Relaxed surfaces of Ag3TaSe4 (P-43m)

Miller indices refer to the conventional cell with roughly a = 6.1 Å. A slab's termination, or an adsorbate's site, needn't be the most stable one. Unless it was free, the lattice is the bulk crystal's, which may come from another functional.

A (100) slab (18 Ag, 24 Se and 6 Ta atoms), relaxed in r2SCAN+rVV10:
48
Lattice="8.6993 0 0 0 8.6993 0 0 0 33.354" pbc="T T F"
Ag 4.35 0 7.696
Se 1.907 4.35 8.977
Se 6.792 4.35 8.977
Se 2.292 0 9.158
Se 6.407 0 9.158
Ag 2.226 2.273 10.506
Ag 6.473 2.273 10.506
Ta 0 4.35 10.48
Ag 2.226 6.426 10.506
Ag 6.473 6.426 10.506
Ta 4.35 0 10.588
Se 0 2.32 11.912
Se 0 6.38 11.912
Se 4.35 2.021 11.989
Se 4.35 6.678 11.989
Ag 4.35 0 13.637
Ag 0 4.35 13.559
Se 2.019 4.35 15.219
Se 6.68 4.35 15.219
Se 2.331 0 15.278
Se 6.368 0 15.278
Ta 0 4.35 16.646
Ta 4.35 0 16.708
Ag 2.198 2.198 16.677
Ag 6.501 2.198 16.677
Ag 2.198 6.501 16.677
Ag 6.501 6.501 16.677
Se 4.35 2.019 18.135
Se 0 2.331 18.076
Se 0 6.368 18.076
Se 4.35 6.68 18.135
Ag 0 4.35 19.717
Ag 4.35 0 19.795
Se 2.32 0 21.442
Se 6.38 0 21.442
Se 2.021 4.35 21.365
Se 6.678 4.35 21.365
Ag 2.273 2.226 22.848
Ag 6.426 2.226 22.848
Ta 0 4.35 22.766
Ag 2.273 6.473 22.848
Ag 6.426 6.473 22.848
Ta 4.35 0 22.874
Se 0 2.292 24.196
Se 0 6.407 24.196
Se 4.35 1.907 24.377
Se 4.35 6.792 24.377
Ag 0 4.35 25.658

A (100) slab (9 Ag, 12 Se and 3 Ta atoms), relaxed in r2SCAN+rVV10 with the first 11 atoms held:
24
Lattice="6.1513 0 0 0 6.1513 0 0 0 31.7063" pbc="T T F"
Ag 3.076 3.076 11.954
Se 1.648 1.648 13.601
Se 4.504 4.504 13.601
Ag 3.076 0 15.029
Ag 0 3.076 15.029
Ta 3.076 3.076 15.029
Se 4.504 1.648 16.457
Se 1.648 4.504 16.457
Ag 3.076 3.076 18.105
Se 1.648 1.648 19.753
Se 4.504 4.504 19.753
Se 1.741 1.741 7.416
Se 4.411 4.411 7.416
Ag 3.076 0 8.832
Ag 0 3.076 8.832
Ta 3.076 3.076 8.914
Se 4.52 1.631 10.33
Se 1.631 4.52 10.33
Ag 3.076 0 21.176
Ag 0 3.076 21.176
Ta 3.076 3.076 21.161
Se 4.514 1.637 22.638
Se 1.637 4.514 22.638
Ag 3.076 3.076 24.154

A (110) slab (9 Ag, 12 Se and 3 Ta atoms), relaxed in r2SCAN+rVV10:
24
Lattice="6.1513 0 0 0 8.6993 0 0 0 27.949" pbc="T T F"
Se 1.718 0.036 7.6
Ag 2.692 2.349 8.022
Se 4.408 6.689 9.41
Ta 3.094 0.005 9.636
Ag 0.015 8.607 9.585
Se 4.569 2.041 9.732
Se 1.656 8.614 11.648
Ag 3.231 6.491 11.725
Ag 3.038 2.11 11.866
Se 1.711 4.359 11.959
Se 4.554 2.337 13.974
Ag 0.056 4.365 13.974
Ta 3.136 4.361 13.974
Se 4.561 6.38 13.974
Se 1.711 4.359 15.99
Ag 3.038 2.11 16.083
Ag 3.231 6.491 16.224
Se 1.656 8.614 16.301
Se 4.569 2.041 18.217
Ta 3.094 0.005 18.313
Ag 0.015 8.607 18.364
Se 4.408 6.689 18.539
Ag 2.692 2.349 19.927
Se 1.718 0.036 20.349

A (210) slab (12 Ag, 16 Se and 4 Ta atoms), relaxed in r2SCAN+rVV10 with the first 14 atoms held:
32
Lattice="6.1513 0 0 0 13.7548 0 0 0 27.8197" pbc="T T F"
Ag 3.076 9.628 11.576
Se 1.648 11.741 12.117
Se 4.504 4.962 12.313
Ag 3.076 0 12.952
Ag 0 6.877 12.952
Ta 3.076 6.877 12.952
Se 4.504 8.793 13.591
Se 1.648 2.014 13.787
Ag 3.076 4.126 14.327
Se 1.648 6.239 14.868
Se 4.504 13.214 15.064
Ag 0 1.375 15.703
Ta 3.076 1.375 15.703
Ag 3.076 8.253 15.703
Ag 2.805 11.003 7.756
Se 1.691 13.192 8.329
Se 4.533 10.455 9.544
Ta 3.075 12.415 10.223
Ag 6.149 12.481 10.208
Ag 2.867 5.409 10.445
Se 4.406 0.582 10.758
Se 1.606 7.533 10.998
Se 4.432 3.266 16.398
Se 1.63 10.285 16.496
Ag 3.055 12.421 17.135
Se 1.722 0.858 17.626
Se 4.537 7.668 17.765
Ta 3.059 9.623 18.411
Ag 6.133 9.699 18.466
Se 4.373 11.472 19.19
Ag 2.677 6.934 19.366
Se 1.675 9.044 20.353

A (311) slab (18 Ag, 24 Se and 6 Ta atoms), relaxed in r2SCAN+rVV10 with the first 19 atoms held:
48
Lattice="8.6993 0 0 4.3497 14.4262 0 0 0 25.8957" pbc="T T F"
Se 6.68 8.478 11.027
Se 10.719 8.478 11.027
Se 4.35 1.499 11.159
Se 8.699 1.218 11.292
Ta 4.35 3.934 11.59
Ag 2.175 1.967 12.517
Ag 6.524 1.967 12.517
Ag 8.699 9.18 12.517
Se 2.33 4.543 12.882
Se 6.369 4.543 12.882
Se 4.35 11.991 13.014
Se 8.699 11.71 13.147
Ta 0 0 13.445
Ag 4.35 5.246 14.372
Ag 6.524 12.459 14.372
Ag 10.874 12.459 14.372
Se 2.019 0.609 14.736
Se 6.68 0.609 14.736
Se 8.699 8.056 14.869
Se 4.35 9.487 7.366
Se 8.699 9.002 7.579
Ta 4.35 11.763 8.013
Ag 6.577 9.906 8.805
Ag 10.822 9.906 8.805
Ag 4.35 2.736 8.946
Se 6.37 12.556 8.996
Se 11.029 12.556 8.996
Se 8.699 5.522 9.136
Se 4.35 5.214 9.441
Ta 8.699 7.882 9.717
Ag 4.35 13.104 10.649
Ag 2.084 5.863 10.652
Ag 6.615 5.863 10.652
Se 4.35 7.8 14.972
Ta 8.699 10.471 15.282
Ag 8.699 1.769 15.889
Ag 6.548 8.449 16.273
Ag 10.85 8.449 16.273
Se 6.642 11.071 16.584
Se 10.757 11.071 16.584
Se 4.35 4.121 16.751
Ta 4.35 6.547 17.135
Ag 1.822 4.818 17.54
Ag 6.877 4.818 17.54
Se 8.699 3.162 17.919
Ag 8.699 11.816 17.858
Se 2.432 7.135 18.488
Se 6.268 7.135 18.488
